Relaxed structures from a DFT study of one Nb atom on free-standing monolayer h-BN with a 21.8° tilt boundary of pentagons and heptagons, with B-B bonds

They can include metastable forms and reference structures, such as a clean host or a free molecule. Learned potentials proposed many of the starting structures, and made any amorphous part.

A slab (B48N48Nb, net moment 1 μB), relaxed in r2SCAN+rVV10:
97
Lattice="13.252 0 0 0 19.331 0 0 0 14" pbc="T T F"
N 10.027 9.673 5.037
N 3.406 9.673 5.052
B 4.268 8.565 5.178
B 10.891 8.565 5.153
N 5.64 8.957 5.234
N 12.265 8.957 5.199
N 5.64 10.386 5.242
N 12.265 10.386 5.212
B 4.268 10.779 5.191
B 10.891 10.778 5.173
B 2.01 9.671 5.3
B 8.635 9.671 5.308
N 3.776 7.274 5.395
N 10.399 7.275 5.376
B 0.031 7.987 5.425
N 1.44 8.308 5.442
B 0.031 11.353 5.448
N 3.776 12.068 5.423
N 10.399 12.065 5.416
B 2.35 7.146 5.533
B 8.975 7.147 5.538
B 6.657 7.987 5.455
N 8.067 8.309 5.458
N 1.441 11.033 5.458
N 8.067 11.032 5.478
B 6.657 11.354 5.475
B 11.375 6.265 5.645
N 6.163 6.609 5.644
N 12.788 6.61 5.611
B 2.35 12.194 5.561
B 8.974 12.192 5.574
N 12.788 12.729 5.649
B 4.75 6.262 5.672
N 6.163 12.73 5.678
B 4.751 13.077 5.707
B 11.375 13.072 5.69
N 1.88 5.809 5.804
N 8.505 5.812 5.823
N 1.881 13.529 5.843
B 0.468 5.535 5.853
B 7.093 5.535 5.889
N 8.505 13.525 5.868
B 0.468 13.803 5.894
B 7.093 13.803 5.93
N 4.27 4.946 5.991
N 10.893 4.95 5.97
N 4.271 14.392 6.032
N 10.893 14.386 6.02
N 13.25 4.193 6.136
B 2.834 4.741 6.051
B 9.458 4.746 6.058
B 2.835 14.597 6.091
B 9.458 14.59 6.105
B 5.218 3.881 6.247
B 11.844 3.891 6.21
N 6.625 4.194 6.187
N 6.625 15.144 6.228
N 13.25 15.144 6.179
B 11.845 15.446 6.253
B 5.218 15.457 6.285
B 0.937 3.142 6.427
N 2.357 3.434 6.403
N 8.98 3.44 6.428
N 2.357 15.905 6.441
N 11.375 2.558 6.53
B 7.559 3.143 6.484
N 8.98 15.898 6.472
B 0.938 16.197 6.463
B 7.559 16.196 6.522
N 4.756 2.545 6.561
N 4.756 16.795 6.591
N 11.375 16.78 6.566
B 12.298 1.447 6.741
N 0.452 1.797 6.725
B 3.326 2.41 6.729
B 9.953 2.424 6.728
N 0.452 17.544 6.748
B 5.665 1.407 6.767
N 7.079 1.793 6.799
B 3.326 16.931 6.757
B 9.954 16.917 6.763
N 7.079 17.549 6.825
B 5.666 17.935 6.785
B 12.298 17.894 6.761
N 5.12 0.006 6.923
N 11.761 0.007 6.961
B 8.072 0.838 7.146
B 3.675 0.008 7.163
B 10.294 0.008 7.186
B 1.435 0.835 7.152
N 2.846 1.184 7.214
N 9.476 1.188 7.208
N 2.847 18.163 7.229
N 9.476 18.159 7.228
B 1.436 18.511 7.162
B 8.072 18.508 7.159
Nb 12.961 0.016 8.962

A slab (B48N48Nb, net moment 1 μB), relaxed in r2SCAN+rVV10:
97
Lattice="13.252 0 0 0 19.331 0 0 0 14" pbc="T T F"
N 3.402 9.672 4.845
N 10.029 9.671 4.835
B 4.265 8.565 4.973
B 10.892 8.565 4.969
N 5.638 8.957 5.019
N 12.265 8.957 5.019
N 5.637 10.385 5.024
N 12.265 10.386 5.018
B 4.264 10.778 4.98
B 10.892 10.778 4.967
B 2.008 9.671 5.109
B 8.634 9.671 5.1
N 3.773 7.276 5.206
N 10.4 7.277 5.203
N 3.773 12.065 5.22
N 10.399 12.066 5.201
B 0.03 7.989 5.255
B 6.656 7.989 5.251
N 1.44 8.31 5.265
N 8.066 8.311 5.258
N 1.439 11.032 5.269
N 8.065 11.032 5.259
B 0.029 11.353 5.256
B 6.655 11.352 5.257
N 6.161 6.614 5.45
B 2.348 7.15 5.359
B 8.975 7.151 5.354
B 2.347 12.192 5.37
B 8.974 12.191 5.354
B 4.749 6.267 5.484
B 11.375 6.269 5.486
N 12.788 6.614 5.454
N 6.16 12.727 5.464
N 12.787 12.729 5.454
B 4.748 13.072 5.504
B 11.374 13.074 5.483
N 1.879 5.816 5.648
N 8.505 5.818 5.642
N 8.503 13.524 5.645
B 0.467 5.54 5.705
B 7.094 5.542 5.699
N 1.878 13.526 5.66
B 0.465 13.802 5.709
B 7.092 13.799 5.711
N 4.268 4.952 5.811
N 10.894 4.956 5.815
N 4.266 14.385 5.842
N 10.892 14.388 5.81
B 2.832 4.749 5.886
B 9.459 4.753 5.885
B 2.831 14.589 5.913
B 9.457 14.589 5.885
N 6.625 4.202 5.994
N 13.25 4.2 6
N 6.622 15.138 6.012
N 13.248 15.142 5.997
B 5.221 3.89 6.054
B 11.844 3.892 6.062
B 5.218 15.445 6.087
B 11.842 15.452 6.054
N 2.354 3.441 6.24
N 8.98 3.447 6.241
N 8.978 15.894 6.245
B 0.928 3.142 6.293
B 7.561 3.149 6.283
N 2.353 15.897 6.281
B 0.924 16.197 6.297
B 7.559 16.191 6.296
N 4.759 2.55 6.353
N 11.378 2.556 6.364
N 4.753 16.784 6.404
N 11.375 16.788 6.354
B 5.674 1.412 6.54
B 3.332 2.42 6.509
B 9.953 2.424 6.531
B 9.951 16.919 6.529
B 12.284 17.929 6.541
B 12.289 1.415 6.556
N 0.44 1.801 6.601
N 7.079 1.797 6.579
B 3.332 16.901 6.592
N 0.435 17.543 6.571
N 7.077 17.542 6.593
B 5.673 17.927 6.566
N 5.134 0.002 6.679
N 11.739 0.006 6.685
B 3.7 0.009 6.92
B 10.302 0.006 6.915
B 1.435 0.823 6.917
B 8.073 0.836 6.909
N 2.851 1.166 6.925
B 1.415 18.519 6.924
B 8.073 18.507 6.912
N 9.47 1.182 6.974
N 9.469 18.16 6.972
N 2.852 18.156 7.054
Nb 2.3 18.894 9.165

A slab (B48N48Nb, net moment 1 μB), relaxed in r2SCAN+rVV10:
97
Lattice="13.252 0 0 0 19.331 0 0 0 14" pbc="T T F"
N 3.424 9.656 4.835
N 10.049 9.656 4.845
B 4.287 8.55 4.969
B 10.912 8.549 4.973
N 5.66 8.942 5.019
N 12.285 8.942 5.019
N 5.66 10.371 5.017
N 12.285 10.37 5.023
B 4.287 10.762 4.966
B 10.912 10.762 4.977
B 2.03 9.656 5.099
B 8.655 9.656 5.109
N 3.796 7.262 5.205
N 10.421 7.261 5.208
N 3.795 12.051 5.198
N 10.42 12.05 5.216
B 0.051 7.974 5.252
B 6.677 7.974 5.256
N 1.461 8.296 5.258
N 8.087 8.295 5.266
N 1.461 11.016 5.257
N 8.087 11.017 5.268
B 0.051 11.337 5.255
B 6.677 11.338 5.254
B 2.37 7.136 5.355
B 8.995 7.135 5.361
B 2.369 12.176 5.351
B 8.995 12.177 5.367
B 4.771 6.254 5.488
B 11.396 6.252 5.486
N 6.183 6.599 5.456
N 12.809 6.599 5.452
N 6.183 12.714 5.451
N 12.807 12.712 5.46
B 4.77 13.059 5.48
B 11.395 13.057 5.5
N 1.901 5.803 5.644
N 1.899 13.509 5.641
B 0.489 5.527 5.702
B 7.114 5.525 5.708
N 8.526 5.802 5.65
N 8.526 13.511 5.657
B 0.487 13.784 5.707
B 7.113 13.786 5.706
N 4.289 4.941 5.818
N 10.916 4.937 5.815
N 4.288 14.373 5.806
N 10.914 14.37 5.838
B 2.854 4.739 5.888
B 9.479 4.735 5.889
B 2.853 14.574 5.881
B 9.478 14.574 5.909
N 0.021 4.187 5.997
N 6.645 4.186 6.003
N 0.018 15.123 6.008
N 6.644 15.127 5.994
B 5.24 3.877 6.065
B 11.869 3.876 6.057
B 5.237 15.437 6.051
B 11.866 15.431 6.083
N 2.375 3.432 6.244
N 9.001 3.427 6.243
N 2.373 15.88 6.24
B 0.956 3.135 6.286
B 7.576 3.127 6.295
N 9.001 15.882 6.277
B 0.954 16.176 6.292
B 7.572 16.183 6.293
N 4.774 2.541 6.367
N 11.407 2.535 6.355
N 4.771 16.773 6.351
N 11.401 16.769 6.4
B 12.322 1.397 6.541
B 3.349 2.409 6.534
B 9.979 2.405 6.512
B 3.346 16.904 6.525
B 5.679 17.914 6.538
B 5.685 1.4 6.557
N 0.475 1.782 6.581
N 7.088 1.786 6.603
B 9.98 16.886 6.589
N 0.473 17.527 6.59
N 7.083 17.528 6.568
B 12.321 17.912 6.564
N 5.135 19.322 6.683
N 11.781 19.318 6.679
B 1.469 0.82 6.91
B 8.083 0.808 6.919
N 9.499 1.151 6.927
B 1.469 18.492 6.91
B 8.063 18.504 6.922
B 3.697 19.322 6.914
B 10.348 19.325 6.92
N 2.865 1.167 6.975
N 2.865 18.145 6.968
N 9.5 18.141 7.05
Nb 8.954 18.865 9.165

A slab (B48N48Nb, net moment 3 μB), relaxed in r2SCAN+rVV10:
97
Lattice="13.252 0 0 0 19.331 0 0 0 14" pbc="T T F"
N 10.029 9.666 5.037
N 3.408 9.666 5.052
B 4.27 8.559 5.182
B 10.893 8.559 5.16
N 5.642 8.952 5.236
N 12.266 8.951 5.204
N 5.642 10.38 5.24
N 12.266 10.381 5.207
B 4.27 10.773 5.187
B 10.893 10.772 5.165
B 2.011 9.666 5.3
B 8.636 9.666 5.308
N 3.778 7.269 5.404
N 10.401 7.27 5.391
B 0.032 7.982 5.433
N 1.442 8.303 5.447
B 0.032 11.349 5.44
N 3.778 12.062 5.414
N 10.401 12.06 5.401
B 2.352 7.141 5.543
B 6.659 7.982 5.462
N 8.069 8.304 5.465
N 1.442 11.028 5.452
N 8.069 11.027 5.471
B 6.659 11.349 5.468
N 12.79 6.606 5.624
B 8.976 7.143 5.551
B 2.352 12.19 5.552
B 8.976 12.188 5.561
N 12.79 12.725 5.635
B 4.752 6.258 5.684
B 11.377 6.262 5.661
N 6.165 6.605 5.657
N 6.165 12.725 5.667
B 4.752 13.072 5.696
B 11.377 13.068 5.674
N 1.882 5.805 5.818
N 8.507 5.808 5.84
N 1.882 13.526 5.829
B 0.47 5.531 5.868
B 7.095 5.531 5.904
N 8.507 13.522 5.852
B 0.47 13.799 5.88
B 7.095 13.799 5.916
N 4.272 4.942 6.007
N 10.895 4.947 5.989
N 4.272 14.388 6.019
N 10.895 14.383 6.003
B 2.837 4.737 6.066
B 9.46 4.743 6.076
B 2.837 14.593 6.077
B 9.46 14.587 6.09
B 11.846 3.888 6.227
N 0 4.19 6.153
N 6.627 4.19 6.203
N 0 15.14 6.165
N 6.627 15.14 6.215
B 11.846 15.442 6.239
B 5.22 3.877 6.262
B 5.22 15.453 6.273
B 0.939 3.139 6.441
N 2.359 3.43 6.418
N 8.982 3.436 6.445
N 2.359 15.9 6.429
N 11.377 2.554 6.544
B 7.561 3.139 6.498
N 8.982 15.894 6.458
B 0.939 16.192 6.451
B 7.561 16.191 6.51
N 4.758 2.541 6.574
N 4.758 16.79 6.582
N 11.376 16.776 6.555
B 12.3 1.442 6.749
N 0.453 1.793 6.734
B 3.328 2.405 6.741
B 9.955 2.419 6.742
B 3.328 16.926 6.749
N 0.453 17.538 6.741
B 5.667 1.402 6.775
N 7.081 1.788 6.809
B 9.955 16.912 6.753
N 7.081 17.543 6.817
B 5.668 17.93 6.78
B 12.3 17.889 6.755
N 5.122 0.001 6.924
N 11.763 0.001 6.964
B 3.677 0.001 7.164
B 10.296 0.001 7.188
B 1.437 0.828 7.155
B 8.074 0.832 7.151
N 2.848 1.177 7.22
N 9.478 1.181 7.215
N 2.848 18.156 7.224
N 9.478 18.151 7.223
B 1.437 18.505 7.158
B 8.074 18.501 7.156
Nb 12.964 0.002 8.963

A slab (B48N48Nb, net moment 1 μB), relaxed in r2SCAN+rVV10:
97
Lattice="13.252 0 0 0 19.331 0 0 0 14" pbc="T T F"
Nb 0.756 18.703 5.765
N 3.396 9.674 6.01
N 10.02 9.675 6.006
B 4.258 8.566 6.136
B 10.883 8.568 6.136
B 4.259 10.78 6.148
B 10.884 10.781 6.138
N 5.631 8.959 6.187
N 12.256 8.959 6.183
N 5.631 10.387 6.195
N 12.257 10.388 6.184
B 2.001 9.673 6.271
B 8.627 9.674 6.273
N 3.766 7.277 6.362
N 10.391 7.28 6.372
B 0.022 7.991 6.416
B 6.648 7.99 6.42
N 1.432 8.312 6.423
N 8.058 8.313 6.431
N 1.432 11.034 6.433
N 8.059 11.034 6.435
B 0.023 11.354 6.423
B 6.649 11.355 6.431
N 3.767 12.067 6.388
N 10.392 12.069 6.377
B 2.34 7.15 6.513
B 8.966 7.154 6.526
B 2.342 12.193 6.536
B 8.967 12.194 6.532
B 4.741 6.267 6.642
N 6.153 6.615 6.615
N 12.779 6.617 6.615
N 6.154 12.729 6.637
N 12.78 12.729 6.626
B 11.366 6.272 6.654
B 4.742 13.074 6.675
B 11.368 13.075 6.66
N 1.87 5.816 6.795
N 8.496 5.821 6.816
N 1.872 13.526 6.829
N 8.498 13.526 6.826
B 0.458 5.542 6.86
B 7.084 5.543 6.87
B 0.46 13.799 6.881
B 7.086 13.802 6.889
B 2.824 4.746 7.028
N 4.26 4.951 6.962
N 10.884 4.96 6.989
N 4.262 14.386 7.013
N 10.887 14.389 6.994
B 9.449 4.756 7.063
B 2.828 14.588 7.084
B 9.45 14.591 7.069
B 5.211 3.889 7.215
B 11.834 3.897 7.234
N 6.616 4.203 7.164
N 13.24 4.204 7.157
N 6.617 15.14 7.19
N 13.242 15.139 7.176
B 11.835 15.451 7.239
B 5.212 15.45 7.261
B 0.922 3.146 7.433
N 2.345 3.437 7.37
N 8.969 3.451 7.425
N 8.971 15.897 7.432
N 4.75 2.55 7.514
N 11.367 2.564 7.55
B 7.549 3.151 7.463
N 2.35 15.893 7.456
B 0.932 16.182 7.457
B 7.551 16.194 7.479
N 11.368 16.787 7.547
N 4.75 16.785 7.576
B 5.659 1.41 7.719
B 12.277 1.426 7.727
N 0.432 1.802 7.733
B 3.321 2.413 7.66
B 9.941 2.43 7.72
B 9.942 16.921 7.719
N 0.442 17.548 7.748
B 5.662 17.93 7.749
B 12.264 17.939 7.712
N 7.067 1.799 7.762
B 3.327 16.917 7.765
N 7.07 17.545 7.777
N 5.118 0.003 7.873
N 11.728 0.015 7.891
B 1.439 0.819 8.014
B 3.678 0.002 8.108
B 10.287 0.012 8.113
B 8.06 0.839 8.097
N 2.842 1.17 8.091
B 1.453 18.518 8.129
B 8.062 18.51 8.099
N 9.458 1.188 8.165
N 2.853 18.152 8.235
N 9.461 18.164 8.162

A slab (B48N48Nb, net moment 1 μB), relaxed in r2SCAN+rVV10:
97
Lattice="13.252 0 0 0 19.331 0 0 0 14" pbc="T T F"
N 3.4 9.673 5.912
N 10.026 9.673 5.9
B 4.263 8.567 6.049
B 10.89 8.568 6.039
B 4.263 10.781 6.035
B 10.89 10.781 6.025
Nb 2.257 0.014 6.057
N 5.636 8.96 6.093
N 12.263 8.96 6.085
N 5.636 10.388 6.084
N 12.263 10.389 6.077
B 2.006 9.674 6.171
B 8.632 9.675 6.165
N 3.771 7.279 6.285
N 10.398 7.281 6.28
B 0.027 7.992 6.324
B 6.654 7.993 6.327
N 1.437 8.313 6.333
N 8.063 8.315 6.331
N 1.437 11.037 6.319
N 8.063 11.036 6.316
B 0.028 11.359 6.307
B 6.654 11.357 6.31
N 3.771 12.071 6.258
N 10.398 12.07 6.251
B 2.345 7.153 6.433
B 8.973 7.156 6.432
B 2.345 12.198 6.409
B 8.973 12.196 6.406
N 6.159 6.619 6.531
N 12.786 6.616 6.525
N 6.159 12.734 6.502
N 12.786 12.736 6.497
B 4.747 13.081 6.532
B 11.373 13.08 6.529
B 4.747 6.271 6.563
B 11.373 6.273 6.561
N 1.876 5.819 6.718
N 8.503 5.824 6.727
N 1.876 13.533 6.689
N 8.503 13.529 6.693
B 0.463 13.812 6.745
B 0.463 5.54 6.774
B 7.091 5.548 6.786
B 7.091 13.805 6.753
N 4.266 4.954 6.884
N 10.891 4.961 6.892
N 4.266 14.399 6.851
N 10.891 14.393 6.857
B 2.829 14.6 6.924
B 9.457 14.594 6.934
B 2.829 4.753 6.954
B 9.457 4.759 6.97
N 13.246 15.152 7.037
B 5.22 3.894 7.133
B 11.839 3.894 7.135
N 6.624 4.208 7.083
N 13.246 4.2 7.066
N 6.624 15.145 7.051
B 5.22 15.458 7.104
B 11.839 15.458 7.104
N 2.35 3.442 7.299
N 8.979 3.454 7.33
N 2.35 15.909 7.273
N 8.979 15.898 7.297
B 0.92 16.212 7.34
B 7.561 16.194 7.346
N 4.76 2.55 7.423
N 11.373 2.56 7.437
B 0.92 3.138 7.364
B 7.561 3.157 7.375
N 4.76 16.8 7.402
N 11.373 16.791 7.412
B 3.33 2.418 7.54
B 3.33 16.932 7.521
B 5.684 1.415 7.625
B 12.284 1.42 7.641
B 9.95 2.428 7.615
B 9.951 16.922 7.59
B 5.684 17.934 7.613
B 12.284 17.929 7.628
N 0.431 1.806 7.69
N 7.084 1.807 7.672
N 0.431 17.543 7.675
N 7.084 17.543 7.654
N 5.162 0.008 7.769
N 11.736 0.009 7.774
B 3.721 0.008 7.949
B 10.302 0.008 7.999
B 8.075 0.838 7.996
N 2.844 1.157 7.969
N 2.844 18.189 7.961
N 9.47 18.161 8.045
B 8.075 18.508 7.987
B 1.404 0.805 8.1
N 9.47 1.185 8.06
B 1.404 18.541 8.093

A slab (B48N48Nb, net moment 1 μB), relaxed in r2SCAN+rVV10:
97
Lattice="13.252 0 0 0 19.331 0 0 0 14" pbc="T T F"
N 3.403 9.657 5.832
N 10.03 9.659 5.824
B 4.265 8.549 5.95
B 10.893 8.553 5.957
N 5.638 8.941 5.998
N 12.266 8.944 6.007
N 5.639 10.37 6.012
N 12.267 10.373 6.005
B 4.266 10.762 5.971
B 10.894 10.766 5.952
Nb 1.817 18.628 6.004
B 2.008 9.655 6.093
B 8.635 9.658 6.082
N 3.772 7.259 6.174
N 10.399 7.264 6.185
B 0.03 7.973 6.236
B 6.655 7.973 6.226
N 1.44 8.294 6.243
N 8.065 8.297 6.236
N 8.068 11.02 6.239
B 0.032 11.341 6.239
B 6.658 11.338 6.241
N 3.775 12.049 6.216
N 10.403 12.056 6.177
B 2.347 7.131 6.329
B 8.974 7.137 6.331
N 1.44 11.017 6.255
B 8.977 12.181 6.329
B 4.747 6.247 6.446
N 6.159 6.596 6.415
N 12.787 6.597 6.43
B 2.35 12.174 6.361
N 6.164 12.712 6.449
N 12.791 12.721 6.427
B 11.374 6.255 6.463
B 4.752 13.056 6.496
B 11.379 13.067 6.45
N 1.877 5.797 6.612
N 8.503 5.803 6.612
N 8.509 13.515 6.614
B 0.465 5.519 6.674
B 7.091 5.523 6.664
N 1.881 13.508 6.651
B 0.47 13.793 6.682
B 7.096 13.787 6.688
B 2.828 4.727 6.844
N 4.265 4.93 6.764
N 10.891 4.942 6.788
N 4.271 14.368 6.836
N 10.9 14.385 6.766
B 9.463 14.583 6.845
B 9.456 4.739 6.856
B 2.836 14.564 6.916
B 5.216 3.866 7.004
B 11.842 3.878 7.035
N 6.622 4.182 6.951
N 13.248 4.18 6.968
N 0.003 15.141 6.956
N 6.627 15.126 6.988
B 11.849 15.451 7.007
B 5.223 15.433 7.07
B 7.557 3.132 7.249
N 2.349 3.42 7.199
N 8.976 3.432 7.211
N 8.985 15.889 7.201
N 4.753 2.524 7.293
N 11.374 2.545 7.341
B 0.924 3.117 7.269
N 2.357 15.865 7.297
B 0.936 16.189 7.261
B 7.565 16.181 7.262
N 11.386 16.79 7.306
N 4.76 16.772 7.374
B 5.671 1.391 7.497
N 7.077 1.781 7.548
B 3.323 2.392 7.458
B 9.95 2.412 7.508
B 3.335 16.898 7.543
B 9.957 16.915 7.486
N 0.461 17.561 7.546
B 5.677 17.916 7.532
B 12.282 17.938 7.498
B 12.289 1.413 7.551
N 0.434 1.786 7.61
N 7.082 17.53 7.559
N 5.135 19.316 7.639
N 11.736 -0.001 7.663
B 3.689 19.322 7.85
B 8.071 0.823 7.886
N 2.845 1.144 7.894
N 9.472 18.15 7.939
B 8.074 18.495 7.883
B 10.299 19.329 7.892
B 1.419 0.794 7.999
N 9.467 1.172 7.955
N 2.841 18.15 7.988
B 1.4 18.528 8.176

A slab (B48N48Nb, net moment 3 μB), relaxed in r2SCAN+rVV10:
97
Lattice="13.252 0 0 0 19.331 0 0 0 14" pbc="T T F"
Nb 13.136 19.328 5.914
N 3.402 9.666 5.968
N 10.03 9.666 5.955
B 4.265 8.559 6.104
B 10.894 8.56 6.104
N 5.639 8.951 6.146
N 5.639 10.38 6.146
B 4.265 10.772 6.105
B 10.894 10.771 6.106
N 12.267 8.952 6.158
B 8.638 9.666 6.238
N 12.267 10.38 6.16
B 2.012 9.666 6.259
N 3.774 7.276 6.365
N 10.401 7.279 6.37
B 0.031 7.994 6.429
B 6.656 7.989 6.4
N 1.442 8.312 6.436
N 8.067 8.31 6.409
N 1.442 11.019 6.437
N 8.067 11.021 6.412
B 0.031 11.338 6.432
B 6.656 11.342 6.402
N 3.774 12.056 6.367
N 10.401 12.052 6.375
B 2.35 7.156 6.543
B 8.976 7.155 6.526
B 2.351 12.175 6.545
B 8.976 12.176 6.531
N 6.162 6.617 6.618
N 6.162 12.714 6.621
B 4.749 6.272 6.661
B 11.376 6.285 6.7
N 12.788 6.628 6.667
N 12.788 12.703 6.671
B 11.376 13.045 6.705
B 4.749 13.058 6.664
N 8.505 5.83 6.844
N 8.505 13.501 6.849
B 7.093 5.55 6.888
N 1.881 5.835 6.876
N 1.881 13.496 6.879
B 7.093 13.78 6.893
N 4.27 4.965 7.016
B 0.469 5.567 6.956
B 0.469 13.764 6.959
N 4.27 14.366 7.019
B 2.835 4.771 7.118
B 9.458 4.775 7.117
N 10.893 4.985 7.073
N 10.893 14.346 7.079
B 2.835 14.561 7.121
B 9.458 14.556 7.123
N 6.625 4.211 7.187
N 6.625 15.119 7.191
B 5.22 3.899 7.252
N -0.001 4.242 7.304
N -0.001 15.089 7.308
B 5.22 15.432 7.256
B 11.845 3.936 7.354
B 11.845 15.395 7.358
N 4.758 2.559 7.544
B 7.557 3.159 7.473
N 2.358 3.471 7.496
N 8.976 3.466 7.465
N 2.358 15.86 7.499
N 8.976 15.865 7.47
B 7.557 16.172 7.477
N 4.758 16.772 7.547
B 0.938 3.192 7.586
B 0.938 16.14 7.589
B 5.666 1.411 7.701
N 7.076 1.799 7.734
B 3.33 2.428 7.716
B 9.949 2.446 7.741
N 11.376 2.602 7.66
N 11.376 16.729 7.664
B 3.33 16.903 7.718
B 9.949 16.885 7.745
N 7.076 17.532 7.737
B 5.666 17.921 7.703
N 5.126 0 7.817
B 12.293 1.474 7.816
B 12.293 17.857 7.819
N 11.768 0 7.861
N 0.447 1.845 7.901
N 0.447 17.486 7.903
B 3.681 0 8.024
B 10.294 0 8.022
B 8.069 0.828 8.016
B 8.069 18.503 8.018
B 1.444 0.827 8.064
N 2.849 1.168 8.085
N 9.47 1.171 8.079
N 2.849 18.164 8.086
N 9.47 18.16 8.081
B 1.444 18.505 8.065

A slab (B48N48Nb, net moment 1 μB), relaxed in r2SCAN+rVV10:
97
Lattice="13.252 0 0 0 19.331 0 0 0 14" pbc="T T F"
N 10.025 9.677 4.948
N 3.407 9.67 5.006
B 10.885 8.567 5.09
N 12.262 8.952 5.147
B 4.276 10.778 5.125
B 10.895 10.778 5.106
B 4.262 8.563 5.166
N 5.636 8.956 5.209
N 5.648 10.386 5.183
N 12.269 10.383 5.157
B 2.015 9.668 5.287
B 8.638 9.677 5.26
N 3.762 7.282 5.437
N 10.385 7.288 5.363
N 8.059 8.32 5.436
B 6.669 11.353 5.442
N 3.793 12.069 5.369
N 10.41 12.059 5.398
B 8.961 7.161 5.541
B 0.023 7.998 5.452
B 6.649 7.991 5.451
N 1.435 8.318 5.475
N 1.452 11.023 5.453
N 8.078 11.036 5.457
B 0.04 11.334 5.45
B 2.338 7.159 5.607
B 2.37 12.176 5.567
B 8.989 12.192 5.588
B 4.731 6.273 5.731
B 11.356 6.307 5.729
N 6.143 6.62 5.677
N 12.774 6.638 5.711
N 6.186 12.729 5.656
N 12.804 12.692 5.731
B 4.775 13.068 5.683
B 11.388 13.029 5.774
B 7.069 5.549 5.936
N 8.48 5.839 5.874
N 1.91 13.485 5.948
B 0.451 5.58 6.045
N 1.865 5.841 5.956
N 8.528 13.516 5.952
B 7.116 13.795 5.971
N 4.244 4.964 6.088
N 10.863 5.028 6.142
B 0.496 13.725 6.088
N 4.306 14.371 6.061
N 6.592 4.209 6.239
B 2.811 4.769 6.208
B 9.429 4.794 6.186
N 10.908 14.302 6.228
B 2.877 14.538 6.21
B 5.186 3.892 6.32
B 9.479 14.561 6.297
N 6.658 15.136 6.286
B 5.251 15.441 6.336
B 11.81 4.015 6.517
N 13.228 4.274 6.452
N 4.718 2.55 6.627
B 7.524 3.163 6.552
N 2.33 3.472 6.611
N 8.937 3.498 6.578
N 0.035 15.001 6.587
B 7.588 16.181 6.647
B 11.864 15.274 6.666
N 2.415 15.807 6.687
N 9.009 15.869 6.72
N 4.786 16.775 6.662
B 5.641 1.411 6.789
N 7.047 1.8 6.817
B 3.289 2.412 6.827
B 0.91 3.21 6.76
B 5.693 17.93 6.832
N 5.114 0 6.932
B 1.014 16.008 6.925
B 3.364 16.884 6.893
N 7.113 17.544 6.908
B 9.898 2.517 6.994
N 11.32 2.748 6.959
B 8.04 0.847 7.185
N 2.808 1.147 7.227
N 0.412 1.894 7.177
N 11.384 16.512 7.213
B 9.976 16.857 7.18
B 8.111 18.511 7.25
B 3.668 19.322 7.163
B 1.386 0.819 7.333
B 12.22 1.685 7.326
N 2.869 18.137 7.298
N 9.401 1.247 7.372
B 1.455 18.427 7.421
N 0.534 17.281 7.452
N 9.52 18.181 7.489
B 10.272 0.124 7.612
N 11.669 0.431 7.824
B 12.372 17.341 7.795
Nb 12.994 18.894 9.052

A slab (B48N48Nb, net moment 5 μB), relaxed in r2SCAN+rVV10:
97
Lattice="13.252 0 0 0 19.331 0 0 0 14" pbc="T T F"
Nb 12.998 18.929 4.948
N 11.675 0.448 6.191
B 12.377 17.357 6.182
B 10.278 0.138 6.399
N 0.54 17.293 6.522
N 9.526 18.195 6.502
B 1.461 18.439 6.569
B 1.392 0.829 6.686
N 9.408 1.258 6.656
B 12.226 1.694 6.705
N 2.876 18.148 6.686
B 8.117 18.522 6.746
B 3.674 0 6.842
B 8.046 0.857 6.835
N 2.813 1.156 6.799
N 11.389 16.52 6.755
B 9.982 16.866 6.794
N 0.417 1.902 6.856
B 9.904 2.523 7.047
B 1.02 16.014 7.035
N 5.12 0.007 7.074
N 11.326 2.753 7.084
B 3.37 16.89 7.075
N 7.119 17.551 7.074
B 5.646 1.417 7.236
N 7.052 1.805 7.214
B 3.295 2.416 7.213
N 9.014 15.874 7.244
B 5.699 17.937 7.153
B 0.916 3.214 7.285
B 11.87 15.278 7.293
N 2.421 15.81 7.269
B 7.594 16.185 7.32
N 4.792 16.779 7.306
N 4.724 2.553 7.413
N 2.336 3.474 7.438
N 0.041 15.005 7.369
B 7.53 3.167 7.491
N 8.943 3.501 7.469
B 11.816 4.019 7.53
N 13.234 4.277 7.597
B 5.257 15.443 7.622
B 5.192 3.894 7.729
N 10.914 14.305 7.727
B 2.883 14.54 7.741
B 9.485 14.563 7.661
N 6.664 15.138 7.672
N 6.597 4.21 7.81
B 2.816 4.77 7.845
B 9.435 4.798 7.861
N 10.869 5.031 7.906
B 0.502 13.728 7.866
N 4.312 14.372 7.89
N 4.249 4.965 7.966
B 0.457 5.583 8.003
N 1.916 13.486 8.004
N 8.533 13.519 8.006
B 7.122 13.797 7.988
B 7.074 5.551 8.111
N 1.871 5.843 8.093
N 8.486 5.842 8.172
N 12.81 12.695 8.227
B 11.394 13.032 8.182
B 4.736 6.276 8.318
B 11.362 6.312 8.315
N 12.78 6.642 8.33
N 6.192 12.732 8.304
B 4.781 13.071 8.272
N 6.149 6.624 8.368
B 2.345 7.164 8.431
B 2.376 12.18 8.395
B 8.995 12.197 8.378
B 8.966 7.167 8.495
N 1.441 8.324 8.546
N 1.458 11.029 8.524
N 8.084 11.042 8.525
B 0.046 11.34 8.523
B 6.674 11.358 8.535
N 3.768 7.287 8.606
B 0.029 8.005 8.573
B 6.654 7.997 8.576
N 8.065 8.327 8.585
N 3.799 12.074 8.591
N 10.416 12.064 8.563
N 10.391 7.295 8.676
B 2.021 9.677 8.712
B 8.644 9.686 8.742
N 5.642 8.965 8.807
N 5.654 10.395 8.807
N 12.275 10.393 8.83
B 4.268 8.572 8.856
B 10.891 8.578 8.929
N 12.268 8.963 8.865
B 4.282 10.788 8.856
B 10.901 10.788 8.874
N 3.412 9.683 8.995
N 10.031 9.69 9.052
